Relaxed structures from a DFT study of interstitial Si in Si3N4 (P63/m)

They can include metastable forms and reference structures, such as a clean host or a free molecule. Learned potentials proposed many of the starting structures, and made any amorphous part.

A periodic cell (N96Si73, charge +1, net moment 1 μB), relaxed in HSE06:
169
Lattice="0 -13.173 0 11.4082 -6.5865 0 -3.8027 6.5865 11.6245" pbc="T T T"
Si 11.405 -6.586 0.001
N 8.628 -15.353 0.725
Si 5.413 -14.694 0.728
Si 10.015 -14.312 0.728
N 5.205 -12.972 0.725
N 1.371 -11.181 0.702
N 8.979 -11.198 0.725
Si 7.384 -10.518 0.728
Si -0.231 -10.436 0.744
N 0.001 -8.75 0.727
N 4.81 -8.752 0.727
N 7.574 -8.798 0.727
Si 9.15 -8.157 0.744
Si 1.603 -8.098 0.726
Si 6.208 -7.737 0.727
N 1.422 -6.379 0.726
N 8.996 -6.396 0.702
N 5.171 -4.632 0.727
Si 3.593 -3.929 0.726
N 1.038 -2.185 0.702
N 3.829 -2.215 0.727
Si 2.485 -1.171 0.744
N 10.379 -17.571 2.176
Si 7.82 -15.851 2.181
N 6.238 -15.144 2.182
N 2.409 -13.379 2.176
N 9.993 -13.372 2.182
Si 5.178 -12.024 2.181
Si 2.213 -11.651 2.181
Si 9.814 -11.649 2.181
N 3.798 -10.977 2.169
N 6.581 -11.007 2.182
Si 4.01 -9.26 2.18
N 2.422 -8.564 2.179
N 10.024 -8.573 2.176
N 6.202 -6.794 2.179
Si 1.382 -5.433 2.18
Si 8.981 -5.432 2.181
Si 6.011 -5.071 2.18
N 0.001 -4.39 2.168
N 2.779 -4.406 2.179
N 7.605 -4.396 2.168
Si 0.21 -2.68 2.181
N 8.627 -15.353 3.632
Si 5.396 -14.696 3.634
Si 10.025 -14.326 3.634
N 5.206 -12.971 3.632
N 1.367 -11.21 3.624
N 8.979 -11.199 3.632
Si -0.215 -10.496 3.638
Si 7.391 -10.502 3.634
N -0.003 -8.782 3.629
N 4.82 -8.764 3.63
N 7.603 -8.785 3.629
Si 1.589 -8.107 3.633
Si 9.194 -8.112 3.638
Si 6.223 -7.744 3.633
N 1.407 -6.382 3.63
N 9.021 -6.385 3.624
N 5.177 -4.618 3.63
Si 3.592 -3.913 3.633
N 1.015 -2.169 3.625
N 3.803 -2.197 3.629
Si 2.425 -1.155 3.638
Si 5.179 -12.02 5.083
Si 2.208 -11.654 5.084
N 3.799 -10.979 5.08
N 6.583 -11 5.086
Si 4.011 -9.263 5.084
N 2.425 -8.559 5.084
N -1.411 -6.791 5.086
N 6.196 -6.794 5.084
Si 1.38 -5.432 5.084
Si 8.985 -5.435 5.084
Si -1.593 -5.065 5.083
Si 6.013 -5.069 5.084
N 0 -4.39 5.08
N 2.782 -4.411 5.084
N 7.605 -4.394 5.08
Si 0.211 -2.675 5.084
Si 7.817 -2.678 5.083
N -1.375 -1.972 5.085
N 6.232 -1.973 5.086
N 2.392 -0.205 5.085
N -1.022 2.174 5.085
N 8.624 -15.349 6.536
N 5.21 -12.97 6.536
N 1.371 -11.203 6.535
N 8.978 -11.203 6.536
Si -0.214 -10.498 6.538
Si 7.392 -10.501 6.537
N -0.003 -8.781 6.541
N 4.82 -8.765 6.537
N 7.603 -8.786 6.541
Si 1.59 -8.107 6.537
Si 9.195 -8.111 6.537
Si -1.383 -7.741 6.537
Si 6.223 -7.743 6.537
N 1.406 -6.382 6.537
N 9.013 -6.385 6.535
N 5.177 -4.617 6.537
Si 3.591 -3.913 6.537
N 1.019 -2.175 6.535
N 3.803 -2.197 6.541
Si 5.395 -1.522 6.537
Si 2.423 -1.155 6.538
Si 5.178 -12.021 7.983
N 3.8 -10.979 7.991
N 6.587 -11.007 7.996
Si 4.011 -9.263 7.987
N 2.426 -8.558 7.991
N -1.419 -6.791 7.996
N 6.195 -6.794 7.991
Si 1.38 -5.432 7.987
Si -1.592 -5.064 7.983
Si 6.013 -5.069 7.987
N -0.001 -4.391 7.991
N 2.783 -4.412 7.991
N 7.605 -4.393 7.991
Si 0.212 -2.674 7.987
Si 7.818 -2.679 7.983
N -1.377 -1.976 7.989
N 6.235 -1.966 7.996
N 2.397 -0.204 7.989
Si -2.423 1.15 7.987
Si 2.207 1.52 7.987
N -1.024 2.177 7.989
Si 7.392 -10.495 9.44
N 4.823 -8.77 9.442
Si 1.591 -8.105 9.44
Si -1.378 -7.744 9.44
Si 6.22 -7.743 9.441
N 1.4 -6.382 9.441
N -2.421 -4.603 9.445
N 5.18 -4.612 9.441
Si 3.592 -3.916 9.44
N 1.021 -2.169 9.439
Si -2.211 -1.527 9.44
Si 5.39 -1.525 9.44
Si 2.425 -1.152 9.44
N -2.39 0.197 9.439
N 5.194 0.204 9.445
N 1.364 1.968 9.439
Si -0.218 2.675 9.44
N -2.777 4.396 9.445
N -0.002 -8.78 9.452
N 7.601 -8.786 9.452
N 3.804 -2.198 9.452
Si 5.118 -12.005 10.877
N 3.774 -10.96 10.894
N 6.565 -10.991 10.919
Si 4.01 -9.246 10.894
N 2.431 -8.544 10.894
N -1.392 -6.78 10.919
N 6.18 -6.796 10.894
Si 1.395 -5.439 10.894
Si 5.999 -5.078 10.894
Si -1.548 -5.02 10.877
N 0.028 -4.378 10.894
N 2.792 -4.424 10.894
N 7.602 -4.425 10.894
Si 0.219 -2.658 10.892
Si 7.834 -2.739 10.877
N -1.377 -1.978 10.895
N 6.231 -1.994 10.919
N 2.398 -0.204 10.896
Si -2.413 1.136 10.892
Si 2.189 1.518 10.892
N -1.026 2.178 10.895

A periodic cell (N96Si73), relaxed in HSE06:
169
Lattice="0 -13.173 0 11.4082 -6.5865 0 -3.8027 6.5865 11.6245" pbc="T T T"
N 8.632 -15.349 0.712
Si 5.4 -14.689 0.719
Si 10.035 -14.33 0.724
N 5.207 -12.967 0.729
N 1.374 -11.207 0.724
N 8.979 -11.21 0.734
Si -0.211 -10.504 0.723
Si 7.393 -10.502 0.737
N 0.003 -8.788 0.728
N 4.824 -8.765 0.729
N 7.605 -8.785 0.747
Si 1.594 -8.108 0.729
Si 6.226 -7.742 0.733
N 1.414 -6.381 0.729
N 9.01 -6.385 0.732
N 5.178 -4.612 0.735
Si 3.593 -3.908 0.73
N 1.025 -2.178 0.732
N 3.809 -2.193 0.724
Si 2.426 -1.155 0.726
Si 9.196 -8.11 0.751
N 10.39 -17.592 2.175
Si 7.829 -15.852 2.159
N 6.249 -15.126 2.169
N 2.4 -13.38 2.177
N 10.009 -13.381 2.179
Si 5.18 -12.019 2.184
Si 2.21 -11.656 2.178
Si 9.817 -11.655 2.186
N 3.801 -10.978 2.179
N 6.585 -11.004 2.19
Si 4.017 -9.262 2.181
N 2.434 -8.556 2.179
N 10.04 -8.565 2.194
N 6.203 -6.792 2.186
Si 1.389 -5.429 2.181
Si 8.987 -5.437 2.181
Si 6.015 -5.068 2.184
N 0.002 -4.394 2.183
N 2.789 -4.404 2.184
N 7.606 -4.392 2.184
Si 0.219 -2.679 2.187
N 8.689 -15.399 3.596
Si 5.398 -14.687 3.615
Si 10.071 -14.33 3.625
N 5.193 -12.962 3.646
N 1.362 -11.218 3.628
N 8.978 -11.214 3.643
Si -0.211 -10.501 3.625
Si 7.385 -10.51 3.648
N 0.026 -8.793 3.626
N 4.823 -8.752 3.63
N 7.613 -8.793 3.644
Si 1.607 -8.096 3.632
Si 9.206 -8.121 3.644
Si 6.234 -7.748 3.634
N 1.434 -6.373 3.631
N 9.026 -6.394 3.632
N 5.185 -4.615 3.641
Si 3.596 -3.911 3.641
N 1.032 -2.178 3.633
N 3.816 -2.195 3.634
Si 2.429 -1.153 3.634
Si 7.86 -2.755 5.005
Si 5.105 -11.986 5.091
Si 2.194 -11.66 5.082
N 3.757 -10.935 5.059
N 6.523 -10.949 5.099
Si 4.012 -9.237 5.084
N 2.435 -8.53 5.088
N -1.226 -6.79 5.077
N 6.203 -6.804 5.088
Si 9.006 -5.462 5.088
Si 1.389 -5.425 5.09
Si -1.575 -5.07 5.085
Si 6.006 -5.088 5.093
N 0.012 -4.379 5.089
N 2.794 -4.398 5.098
N 7.615 -4.433 5.085
Si 0.236 -2.666 5.097
N -1.359 -1.971 5.095
N 6.274 -1.982 5.062
N 2.385 -0.206 5.079
N -1.026 2.184 5.088
Si 7.476 -13.594 5.902
N 8.585 -15.277 6.501
N 4.923 -12.916 6.54
N 1.37 -11.223 6.544
N 8.991 -11.177 6.536
Si -0.2 -10.52 6.543
Si 7.378 -10.491 6.542
N 0.028 -8.809 6.549
N 4.819 -8.751 6.544
N 7.61 -8.782 6.549
Si 1.611 -8.094 6.541
Si 9.207 -8.121 6.546
Si -1.29 -7.735 6.526
Si 6.229 -7.741 6.547
N 1.419 -6.375 6.546
N 9.034 -6.394 6.544
N 5.183 -4.632 6.541
Si 3.616 -3.878 6.547
N 1.056 -2.169 6.545
Si 2.483 -1.144 6.547
N 3.87 -2.174 6.554
Si 5.499 -1.432 6.625
Si 5.13 -12.005 7.998
N 6.567 -11.012 7.986
N 3.776 -10.945 8.026
Si 4.01 -9.242 7.998
N 2.43 -8.537 7.996
N -1.405 -6.792 7.975
N 6.211 -6.789 7.997
Si 1.396 -5.421 7.995
Si -1.582 -5.054 7.988
Si 6.015 -5.061 7.999
N 0.01 -4.387 7.991
N 2.794 -4.399 7.994
N 7.621 -4.399 7.981
Si 0.23 -2.668 7.99
Si 7.789 -2.685 8.023
N -1.364 -1.976 7.996
N 2.381 -0.204 8.012
Si -2.414 1.143 7.995
Si 2.203 1.517 8.004
N -1.026 2.186 7.993
N 6.165 -2.121 8.098
Si 7.388 -10.511 9.439
N -0.001 -8.775 9.442
N 4.827 -8.752 9.445
N 7.608 -8.793 9.442
Si 1.591 -8.097 9.445
Si -1.381 -7.737 9.442
Si 6.235 -7.74 9.447
N 1.409 -6.374 9.447
N -2.43 -4.625 9.438
Si -2.206 -1.529 9.447
N -2.387 0.199 9.449
N 5.201 0.194 9.445
N -2.784 4.418 9.449
N 5.168 -4.64 9.457
Si 3.59 -3.916 9.456
N 1.013 -2.175 9.454
N 3.778 -2.2 9.488
Si 5.368 -1.544 9.492
Si 2.41 -1.152 9.459
N 1.364 1.971 9.454
Si -0.215 2.681 9.451
Si 5.18 -12.027 10.899
N 3.803 -10.978 10.903
N 6.586 -11.007 10.895
Si 4.017 -9.262 10.89
N 2.431 -8.555 10.892
N -1.41 -6.792 10.895
N 6.214 -6.794 10.901
Si 1.378 -5.429 10.903
Si -1.593 -5.067 10.896
Si 6.013 -5.071 10.904
N -0.004 -4.392 10.899
N 2.782 -4.416 10.91
N 7.605 -4.39 10.895
Si 0.21 -2.677 10.902
Si 7.813 -2.673 10.909
N -1.376 -1.975 10.903
N 6.229 -1.971 10.933
N 2.387 -0.201 10.911
Si -2.422 1.154 10.9
Si 2.209 1.523 10.905
N -1.023 2.182 10.902

A periodic cell (N96Si73, charge -1, net moment 1 μB), relaxed in HSE06:
169
Lattice="0 -13.173 0 11.4082 -6.5865 0 -3.8027 6.5865 11.6245" pbc="T T T"
N 8.626 -15.353 0.728
Si 5.394 -14.7 0.727
Si 10.031 -14.333 0.728
N 5.21 -12.973 0.725
N 1.37 -11.216 0.734
N 8.977 -11.205 0.726
Si -0.214 -10.505 0.736
Si 7.391 -10.498 0.724
N 0 -8.789 0.743
N 4.822 -8.765 0.731
N 7.604 -8.783 0.71
Si 1.589 -8.11 0.743
Si 9.196 -8.109 0.71
Si 6.223 -7.743 0.724
N 1.405 -6.384 0.729
N 9.011 -6.385 0.726
N 5.176 -4.618 0.72
Si 3.589 -3.919 0.72
N 1.021 -2.178 0.722
N 3.804 -2.204 0.727
Si 2.426 -1.161 0.727
N 10.389 -17.595 2.19
Si 7.82 -15.853 2.181
N 6.233 -15.149 2.179
N 2.398 -13.384 2.178
N 10.015 -13.385 2.177
Si 5.185 -12.021 2.177
Si 2.209 -11.659 2.187
Si 9.811 -11.662 2.179
N 3.801 -10.983 2.178
N 6.581 -10.998 2.171
Si 4.014 -9.267 2.184
N 2.428 -8.566 2.187
N 10.029 -8.556 2.151
N 6.191 -6.788 2.17
Si 1.374 -5.433 2.18
Si 8.987 -5.449 2.191
Si 6.013 -5.066 2.174
N -0.006 -4.389 2.185
N 2.779 -4.413 2.174
N 7.609 -4.397 2.177
Si 0.206 -2.669 2.173
N 8.624 -15.337 3.628
Si 5.399 -14.688 3.631
Si 10.037 -14.33 3.635
N 5.237 -12.963 3.629
N 1.376 -11.209 3.643
N 8.958 -11.249 3.62
Si -0.215 -10.508 3.646
Si 7.391 -10.504 3.63
N 0.007 -8.791 3.64
N 4.816 -8.754 3.626
N 7.575 -8.789 3.587
Si 1.601 -8.115 3.64
Si 9.172 -8.147 3.612
Si 6.215 -7.736 3.625
N 1.421 -6.39 3.628
N 9.01 -6.401 3.644
N 5.168 -4.621 3.623
Si 3.589 -3.913 3.626
N 1.03 -2.174 3.627
N 3.811 -2.201 3.623
Si 2.442 -1.152 3.635
Si 0.171 -2.719 5.034
N -1.475 -2.223 4.975
Si 5.205 -12.008 5.086
Si 2.241 -11.626 5.092
N 3.833 -10.96 5.077
N 6.6 -10.98 5.092
Si 4.041 -9.245 5.096
N 2.449 -8.547 5.086
N -1.399 -6.798 5.083
N 6.185 -6.787 5.072
Si 1.397 -5.456 5.089
Si 8.938 -5.424 5.092
Si -1.598 -5.068 5.084
Si 6.006 -5.066 5.079
N 0.017 -4.431 5.085
N 2.783 -4.407 5.085
N 7.58 -4.358 5.05
Si 7.811 -2.656 5.082
N 6.225 -1.956 5.086
N 2.522 -0.182 5.066
N -1.049 2.195 5.095
N 8.615 -15.334 6.538
N 5.232 -12.957 6.538
N 8.975 -11.248 6.541
N 1.475 -11.031 6.539
Si -0.2 -10.498 6.54
Si 7.43 -10.452 6.54
N -0.001 -8.779 6.542
N 7.686 -8.754 6.539
N 4.865 -8.745 6.541
Si 1.602 -8.133 6.542
Si -1.379 -7.738 6.54
Si 6.309 -7.732 6.539
N 1.436 -6.402 6.539
N 8.738 -6.33 6.54
N 5.175 -4.615 6.537
Si 3.595 -3.909 6.537
N 3.794 -2.193 6.537
N 0.967 -2.149 6.539
Si -2.021 -1.453 6.539
Si 5.388 -1.507 6.536
Si 2.439 -1.109 6.538
Si -0.041 -0.324 6.539
Si 5.205 -12.007 7.991
N 3.833 -10.96 8.001
N 6.601 -10.98 7.988
Si 4.041 -9.245 7.985
N 2.449 -8.548 7.999
N -1.398 -6.798 7.997
N 6.186 -6.787 8.006
Si 1.397 -5.456 7.989
Si -1.597 -5.068 7.998
Si 6.006 -5.066 7.996
N 0.017 -4.431 7.996
N 2.783 -4.407 7.989
N 7.58 -4.358 8.027
Si 0.171 -2.72 8.044
Si 7.811 -2.656 7.993
N 6.226 -1.955 7.986
N 2.521 -0.182 8.011
Si -2.471 1.163 7.987
Si 2.241 1.547 7.985
N -1.049 2.196 7.985
N -1.474 -2.222 8.102
N 0.008 -8.791 9.446
Si 1.602 -8.116 9.446
Si -1.371 -7.744 9.445
Si 3.589 -3.912 9.447
N 3.811 -2.2 9.448
Si 5.398 -1.513 9.439
Si 2.44 -1.15 9.442
N -2.397 0.186 9.435
N 5.235 0.212 9.448
N 1.376 1.966 9.435
Si -0.215 2.665 9.434
N -2.783 4.422 9.447
Si 7.392 -10.504 9.452
N 4.815 -8.753 9.455
N 7.575 -8.789 9.49
Si 6.216 -7.736 9.453
N 1.422 -6.391 9.45
N -2.45 -4.664 9.462
N 5.168 -4.622 9.451
N 1.029 -2.174 9.451
Si -2.237 -1.561 9.466
Si 5.184 -12.019 10.902
N 3.8 -10.981 10.898
N 6.582 -10.999 10.91
Si 4.015 -9.266 10.899
N 2.429 -8.566 10.904
N -1.391 -6.8 10.903
N 6.193 -6.789 10.908
Si 1.376 -5.435 10.897
Si -1.596 -5.077 10.904
Si 6.013 -5.067 10.9
N -0.005 -4.391 10.896
N 2.778 -4.413 10.897
N 7.609 -4.397 10.901
Si 0.206 -2.67 10.904
Si 7.819 -2.679 10.893
N -1.38 -1.97 10.926
N 6.234 -1.975 10.887
N 2.393 -0.207 10.898
Si -2.422 1.138 10.888
Si 2.209 1.517 10.891
N -1.019 2.165 10.891

A periodic cell (N96Si73, charge -2), relaxed in HSE06:
169
Lattice="0 -13.173 0 11.4082 -6.5865 0 -3.8027 6.5865 11.6245" pbc="T T T"
N 8.634 -15.345 0.727
Si 5.401 -14.69 0.714
Si 10.039 -14.327 0.724
N 5.232 -12.963 0.73
N 1.377 -11.202 0.721
Si -0.214 -10.504 0.717
Si 7.39 -10.505 0.737
N 0.008 -8.788 0.731
N 4.81 -8.747 0.734
Si 1.598 -8.108 0.727
Si 6.216 -7.736 0.732
N 1.417 -6.387 0.732
N 9.021 -6.407 0.716
N 5.181 -4.614 0.727
Si 3.594 -3.914 0.722
N 3.811 -2.199 0.724
Si 2.434 -1.151 0.729
N 8.953 -11.252 0.752
N 7.571 -8.79 0.782
Si 9.172 -8.155 0.752
N 1.021 -2.16 0.768
N 10.392 -17.597 2.174
Si 7.821 -15.851 2.172
N 6.233 -15.148 2.164
N 2.394 -13.375 2.187
N 10.015 -13.386 2.186
Si 5.182 -12.02 2.182
Si 2.209 -11.653 2.174
Si 9.81 -11.664 2.191
N 3.801 -10.979 2.178
N 6.578 -11 2.196
Si 4.013 -9.263 2.179
N 2.427 -8.562 2.184
N 10.018 -8.56 2.222
N 6.193 -6.788 2.187
Si 1.372 -5.431 2.177
Si 8.987 -5.449 2.167
Si 6.015 -5.064 2.177
N -0.009 -4.388 2.194
N 2.778 -4.414 2.172
N 7.61 -4.397 2.172
Si 0.198 -2.666 2.202
N 8.619 -15.348 3.622
Si 5.39 -14.699 3.611
Si 10.026 -14.335 3.637
N 5.206 -12.971 3.63
N 1.378 -11.192 3.625
N 8.971 -11.218 3.647
Si -0.215 -10.506 3.629
Si 7.389 -10.505 3.646
N -0.002 -8.791 3.632
N 4.823 -8.764 3.63
Si 1.589 -8.112 3.633
Si 6.227 -7.745 3.634
N 1.402 -6.387 3.628
N 9.004 -6.38 3.636
N 5.166 -4.62 3.621
Si 3.583 -3.911 3.625
N 3.794 -2.194 3.603
Si 2.414 -1.153 3.635
N 7.6 -8.79 3.653
Si 9.185 -8.104 3.656
N 1.009 -2.172 3.653
Si 5.186 -12.038 5.097
Si 2.212 -11.642 5.08
N 3.811 -10.979 5.081
N 6.586 -11.008 5.101
Si 4.024 -9.26 5.088
N 2.436 -8.557 5.082
N -1.386 -6.793 5.082
N 6.211 -6.797 5.076
Si 1.374 -5.433 5.08
Si 8.969 -5.423 5.089
Si -1.596 -5.077 5.099
Si 5.998 -5.075 5.079
N -0.01 -4.391 5.09
N 2.767 -4.415 5.065
N 7.587 -4.39 5.072
Si 0.193 -2.673 5.099
Si 7.808 -2.672 5.086
N -1.388 -1.962 5.105
N 6.209 -1.979 5.051
N 2.37 -0.191 5.075
N -1.017 2.161 5.079
N 3.708 -2.204 6.442
N 8.661 -15.362 6.491
N 5.193 -13.001 6.54
N 1.375 -11.199 6.53
Si -0.214 -10.499 6.536
N 0.02 -8.79 6.522
N 4.832 -8.743 6.534
Si 1.601 -8.1 6.537
Si -1.361 -7.748 6.541
N 1.439 -6.373 6.532
N 8.997 -6.358 6.549
N 5.128 -4.686 6.505
Si 3.576 -3.922 6.528
N 0.979 -2.154 6.542
Si 5.309 -1.586 6.5
Si 2.378 -1.143 6.527
N 8.979 -11.219 6.557
Si 7.394 -10.501 6.557
N 7.608 -8.78 6.552
Si 9.194 -8.082 6.559
Si 6.237 -7.714 6.551
N 5.934 -2.38 7.84
Si 5.144 -12.029 7.991
N 3.79 -10.953 7.959
N 6.56 -10.985 8
Si 4.025 -9.247 7.985
N 2.445 -8.537 7.985
N -1.21 -6.788 7.983
N 6.225 -6.745 7.988
Si 1.392 -5.421 7.992
Si -1.567 -5.073 8.007
Si 6.034 -4.965 7.985
N 0.018 -4.374 7.989
N 2.786 -4.391 7.997
N 7.622 -4.293 8.004
Si 0.215 -2.657 8.009
Si 7.704 -2.43 7.974
N -1.368 -1.945 7.999
N 2.379 -0.201 7.98
Si -2.455 1.216 8
Si 2.209 1.522 7.986
N -0.996 2.169 7.992
Si 7.608 -13.629 9.162
Si 7.408 -10.507 9.449
N 7.601 -8.776 9.446
N 4.827 -8.741 9.437
Si 1.618 -8.092 9.441
Si 6.234 -7.71 9.434
N 1.443 -6.368 9.449
N -2.336 -4.469 9.45
Si 3.619 -3.875 9.45
N 1.044 -2.153 9.447
Si -2.216 -1.514 9.446
Si 5.588 -1.532 9.429
Si 2.494 -1.152 9.447
N -2.397 0.215 9.438
N 5.004 0.218 9.427
N 1.386 1.973 9.444
Si -0.201 2.681 9.443
N 0.045 -8.784 9.453
Si -1.326 -7.723 9.473
N 5.16 -4.664 9.461
N 3.854 -2.179 9.476
N -2.672 4.336 9.55
Si 5.169 -12.037 10.878
N 3.803 -10.963 10.913
N 6.565 -10.978 10.896
Si 4.031 -9.255 10.893
N 2.449 -8.543 10.895
N -1.287 -6.762 10.929
N 6.208 -6.792 10.906
Si 1.397 -5.419 10.9
Si 6.011 -5.057 10.909
Si -1.565 -5.043 10.895
N 0.026 -4.369 10.909
N 2.79 -4.396 10.903
N 7.619 -4.42 10.935
Si 0.227 -2.653 10.89
N -1.362 -1.946 10.9
N 2.386 -0.2 10.91
Si -2.413 1.145 10.895
Si 2.218 1.522 10.897
N -1.002 2.16 10.897
Si 7.803 -2.699 10.954
N 6.136 -2.225 11.024

A periodic cell (N96Si73, charge -3, net moment 1 μB), relaxed in HSE06:
169
Lattice="0 -13.173 0 11.4082 -6.5865 0 -3.8027 6.5865 11.6245" pbc="T T T"
Si 9.344 -8.054 0.557
Si 11.154 -17.082 0.714
N 8.62 -15.305 0.736
Si 5.406 -14.666 0.728
Si 10.036 -14.276 0.693
N 5.222 -12.945 0.728
N 1.359 -11.19 0.715
Si 7.42 -10.462 0.734
N -0.004 -8.784 0.732
N 4.848 -8.754 0.73
N 7.66 -8.756 0.718
Si 1.6 -8.151 0.73
Si 6.292 -7.723 0.723
N 1.493 -6.433 0.748
N 5.181 -4.602 0.74
Si 3.594 -3.912 0.733
N 3.835 -2.198 0.732
Si 2.427 -1.199 0.727
N 8.908 -11.326 0.791
N 8.711 -6.299 0.784
N 1.164 -2.372 0.772
N 10.362 -17.589 2.176
Si 7.811 -15.801 2.186
N 6.23 -15.096 2.19
N 2.378 -13.388 2.167
N 10.039 -13.401 2.202
Si 5.189 -12.002 2.177
Si 2.199 -11.659 2.16
Si 9.796 -11.687 2.189
N 3.794 -10.982 2.17
N 6.565 -10.959 2.19
Si 4.033 -9.265 2.171
N 2.432 -8.593 2.193
N 10.061 -8.546 2.162
N 6.165 -6.779 2.194
Si 1.382 -5.45 2.172
Si 8.912 -5.4 2.185
Si 6.007 -5.052 2.188
N -0.013 -4.427 2.196
N 2.798 -4.44 2.19
N 7.567 -4.321 2.249
Si 0.211 -2.706 2.166
N 8.622 -15.329 3.647
Si 5.387 -14.682 3.644
Si 10.04 -14.338 3.641
N 5.203 -12.957 3.63
N 1.363 -11.218 3.617
Si -0.224 -10.515 3.62
Si 7.394 -10.489 3.633
N 0.006 -8.802 3.646
N 4.823 -8.761 3.636
N 7.611 -8.777 3.631
Si 1.595 -8.121 3.634
Si 9.211 -8.097 3.579
Si 6.231 -7.737 3.627
N 1.416 -6.394 3.639
N 8.99 -6.37 3.635
N 5.167 -4.612 3.646
Si 3.584 -3.914 3.636
N 1.024 -2.203 3.636
N 3.797 -2.194 3.63
Si 2.406 -1.165 3.622
N 8.963 -11.231 3.654
Si 5.175 -12.014 5.083
Si 2.205 -11.655 5.07
N 3.794 -10.973 5.062
N 6.578 -10.993 5.088
Si 4.015 -9.258 5.085
N 2.427 -8.557 5.094
N -1.397 -6.802 5.099
N 6.206 -6.793 5.084
Si 1.375 -5.431 5.084
Si 8.973 -5.439 5.087
Si -1.6 -5.079 5.096
Si 6.008 -5.069 5.089
N -0.01 -4.397 5.093
N 2.773 -4.406 5.088
N 7.597 -4.389 5.1
Si 0.203 -2.678 5.078
Si 7.805 -2.67 5.092
N -1.376 -1.966 5.063
N 6.225 -1.953 5.097
N 2.381 -0.207 5.071
N -1.028 2.169 5.078
N 8.628 -15.369 6.534
N 5.184 -12.952 6.53
N 1.366 -11.198 6.514
N 8.968 -11.226 6.549
Si -0.219 -10.505 6.53
Si 7.384 -10.513 6.547
N -0.003 -8.786 6.543
N 7.614 -8.801 6.527
N 4.824 -8.742 6.528
Si 1.584 -8.099 6.543
Si 9.204 -8.12 6.522
Si 6.244 -7.748 6.536
N 1.406 -6.374 6.539
N 9.019 -6.395 6.535
N 5.159 -4.638 6.529
Si 3.589 -3.901 6.543
N 1.017 -2.182 6.528
N 3.804 -2.187 6.532
Si 2.419 -1.152 6.533
Si -1.393 -7.754 6.551
Si 5.404 -1.507 6.586
N 3.764 -10.907 7.916
Si 5.11 -11.985 7.982
N 6.56 -11.001 7.991
Si 4.012 -9.215 7.989
N 2.431 -8.511 7.991
N -1.42 -6.803 8.004
N 6.236 -6.813 7.976
Si 1.386 -5.416 7.994
Si -1.603 -5.075 8.008
Si 5.993 -5.098 7.99
N -0.009 -4.397 7.994
N 2.761 -4.372 7.985
N 7.592 -4.426 7.982
Si 0.228 -2.68 7.993
Si 7.815 -2.705 8.003
N -1.371 -2.008 7.971
N 6.256 -1.958 8.002
N 2.359 -0.193 7.966
Si -2.422 1.136 7.998
Si 2.205 1.534 7.975
N -1.005 2.145 7.976
N 0.033 -8.785 9.44
N 7.602 -8.784 9.44
N 4.818 -8.719 9.44
Si -1.375 -7.786 9.444
N 1.42 -6.359 9.444
N 5.104 -4.741 9.388
Si 3.617 -3.876 9.441
N 1.045 -2.168 9.435
N 3.857 -2.169 9.448
Si -2.202 -1.565 9.433
Si 2.488 -1.137 9.439
N -2.31 0.154 9.422
N 4.907 0.289 9.382
N 1.379 1.984 9.423
Si -0.208 2.674 9.433
N -2.639 4.215 9.398
Si 7.352 -10.495 9.454
Si 1.603 -8.08 9.451
Si 6.235 -7.689 9.483
N -2.443 -4.604 9.452
Si 5.54 -1.465 9.608
N 3.745 -10.908 10.896
N 6.475 -10.902 10.896
Si 4.019 -9.223 10.9
N 2.44 -8.503 10.901
N -1.338 -6.818 10.898
N 6.226 -6.726 10.901
Si 1.399 -5.406 10.898
Si -1.601 -5.086 10.896
Si 6.051 -4.762 10.901
N 7.766 -4.514 10.9
N -0.004 -4.392 10.896
N 2.78 -4.371 10.899
N 6.076 -2.881 10.899
Si 0.243 -2.673 10.895
N -1.363 -2.001 10.895
Si 7.166 -0.481 10.893
N 2.35 -0.188 10.893
Si -2.321 1.065 10.897
Si 5.074 1.149 10.896
Si 2.191 1.536 10.894
N -0.937 2.114 10.895
Si -3.559 3.813 10.897
